Computed properties of MgHg4O5 (I-4)

This crystal was built from MgCd4O5 (I-4; itself a constructed crystal) by replacing Cd by Hg.

How was it computed?
The geometry is from r2SCAN (our DFT code, 500 eV cutoff) under symmetry constraints. Single-point runs followed with the hybrid ωB97X (VASP). Values from the machine-learned potential MACE-MPA-0 and the hybrid HSE06 (our DFT code) follow a separate relaxation.

Computing times, on virtual CPUs of a shared AMD EPYC server
Method | k-points | One run
r2SCAN (our DFT code) | 5×5×5 | 41 s on 1 CPU
r2SCAN+rVV10 (our DFT code) | 5×5×5 | 33 s on 1 CPU
MGGAC (VASP) | 5×5×5 | not given
ωB97X (VASP) | 3×3×3 | not given
HSE06 (our DFT code) | 3×3×3 | 50 s on 1 CPU
HSE06 (VASP) | 3×3×3 | not given
MACE-MPA-0 | n/a | under 1 s on 1 CPU
One run is the wall time to compute the 10-atom cell from scratch, at fixed geometry with those k-points, plus any analysis of its bands, orbitals and charges, which differs between methods. Semilocal runs correct the energies, forces and stresses of HSE06 (our DFT code) for a coarse k-mesh, and a single run's time leaves them out.

Spin-orbit coupling is left out of the properties listed below, though the crystal holds Hg. ωB97X is a long-range-corrected hybrid that was fitted to molecules, and leaves out a solid's screening. ωB97X typically makes a semiconductor's gap 4.2 eV too wide.

Where are the atoms?
The crystal is tetragonal (I-4). Its primitive cell in fractional coordinates:
a, b, c = 6.2, 6.2, 6.2 Å; α, β, γ = 99.84°, 99.84°, 131.17°
O 0.75 0.25 0.5
O 0.3097 0.0413 0.9063
O 0.5966 0.6903 0.7315
O 0.1349 0.4034 0.0937
O 0.9587 0.8651 0.2685
Mg 0 0 0
Hg 0.5967 0.7873 0.3973
Hg 0.8006 0.4033 0.1906
Hg 0.3899 0.1994 0.6027
Hg 0.2127 0.6101 0.8094

Mg has 4 O at 1.97 Å; Hg has 4 O at 2.25 to 2.29 Å.

What does the calculation predict?
Property | r2SCAN | MACE-MPA-0 | ωB97X | HSE06
Band gap (eV) | 0.00 | n/a | 4.50 | n/a
Formation energy (eV/atom) | −0.740 | −0.805 | n/a | −0.616
Volume per atom (Å³) | 16.33 | 17.07 | n/a | 16.27

It has no band gap in r2SCAN.

What is known of its stability?
At 0 K, r2SCAN finds no imaginary vibration at the zone centre, though PBEsol in our DFT code finds it unstable against strain.